Relaxed surfaces of Fe5Ga2Al (I4/mmm)

Miller indices refer to the conventional cell with roughly a = 4.2 Å, c = 10.8 Å. A slab's termination, or an adsorbate's site, needn't be the most stable one. Unless it was free, the lattice is the bulk crystal's, which may come from another functional.

A (100) slab (4 Al, 20 Fe and 8 Ga atoms, net moment 44.1 μB), relaxed in RPBE with the first 16 atoms held:
32
Lattice="4.3162 0 0 0 10.877 0 0 0 20.6143" pbc="T T F"
Al 2.158 0 9.228
Fe 0 1.375 9.228
Ga 2.158 2.772 9.228
Fe 0 4.063 9.228
Fe 2.158 5.438 9.228
Fe 0 6.814 9.228
Ga 2.158 8.105 9.228
Fe 0 9.502 9.228
Fe 0 0 11.386
Fe 2.158 1.375 11.386
Ga 0 2.667 11.386
Fe 2.158 4.063 11.386
Al 0 5.438 11.386
Fe 2.158 6.814 11.386
Ga 0 8.21 11.386
Fe 2.158 9.502 11.386
Ga 3.621 2.631 6.719
Ga 3.621 8.246 6.719
Al 3.602 5.438 6.971
Fe 3.673 0 7.146
Fe 1.451 1.356 7.209
Fe 1.435 4.108 7.199
Fe 1.435 6.769 7.199
Fe 1.451 9.521 7.209
Fe 0.723 1.33 13.415
Fe 0.707 4.083 13.406
Fe 0.707 6.794 13.406
Fe 0.723 9.547 13.415
Fe 2.801 5.438 13.469
Al 2.872 0 13.643
Ga 2.853 2.807 13.895
Ga 2.853 8.07 13.895
